Relaxed structures: Pm-3m LaMg(110) on Pm-3m PrMg(110)

2 cells of LaMg(110) on 2 of PrMg(110), with [1-1-1] along [1-11]; the film is strained by −1.4% and −1.4% in the plane and +0.9% along its normal. The learned potential PET-MAD placed the film on the substrate, for up to three pairs of terminations. DFT then relaxed up to 6 Å on each side of the interface, with the rest of the substrate held and the rest of the film rigid, and the same atoms of each slab alone.

The interface (10 La, 20 Mg and 10 Pr atoms), relaxed in r2SCAN+rVV10:
40
Lattice="3.9095 5.5288 0 -3.9095 5.5288 0 0 0 38.4" pbc="T T F"
Pr -0.001 5.521 6.787
Mg -1.956 8.285 6.805
Mg 1.953 8.285 6.805
Pr -0.001 11.05 6.787
Pr -0.001 2.767 9.532
Mg -1.952 5.532 9.503
Mg 1.958 5.532 9.503
Pr -0.001 8.296 9.532
Pr 0 0 12.334
Mg -1.955 2.764 12.334
Mg 1.955 2.764 12.334
Pr 0 5.529 12.334
Pr 0.001 2.75 15.102
Mg -1.956 5.513 15.116
Mg 1.957 5.513 15.116
Pr 0 8.275 15.104
Mg -1.957 8.244 17.849
Mg 1.959 8.244 17.849
Pr 0.001 5.484 17.875
Pr 0.001 11.009 17.876
Mg -1.953 5.474 20.64
Mg 1.956 5.474 20.64
La 0.001 2.707 20.672
La 0.002 8.235 20.669
La 0.002 5.411 23.457
Mg -1.95 8.174 23.474
Mg 1.954 8.173 23.474
La 0.002 10.943 23.457
La 0.002 2.66 26.304
Mg -1.953 5.424 26.304
Mg 1.957 5.424 26.304
La 0.002 8.189 26.304
La 0.001 5.426 29.107
Mg -1.949 8.191 29.137
Mg 1.961 8.191 29.137
La 0.001 10.955 29.107
Mg -1.954 5.417 31.828
Mg 1.955 5.417 31.828
La 0.001 2.652 31.852
La 0.001 8.181 31.852

The strained slab of Pm-3m LaMg(110) alone (10 La and 10 Mg atoms), relaxed in r2SCAN+rVV10:
20
Lattice="3.9095 5.5288 0 -3.9095 5.5288 0 0 0 25.6" pbc="T T F"
La 0.004 2.732 7.24
La 0.004 8.182 7.235
Mg -1.987 5.456 7.254
Mg 1.994 5.457 7.254
La 0.002 5.47 10.03
Mg -1.946 8.24 9.966
Mg 1.951 8.24 9.965
La 0.001 11.008 10.051
La 0.003 2.711 12.803
Mg -1.951 5.475 12.803
Mg 1.958 5.475 12.803
La 0.003 8.239 12.803
La 0.002 5.477 15.606
Mg -1.948 8.242 15.637
Mg 1.962 8.242 15.637
La 0.002 11.006 15.606
Mg -1.953 5.468 18.328
Mg 1.957 5.468 18.328
La 0.002 2.703 18.351
La 0.002 8.232 18.351
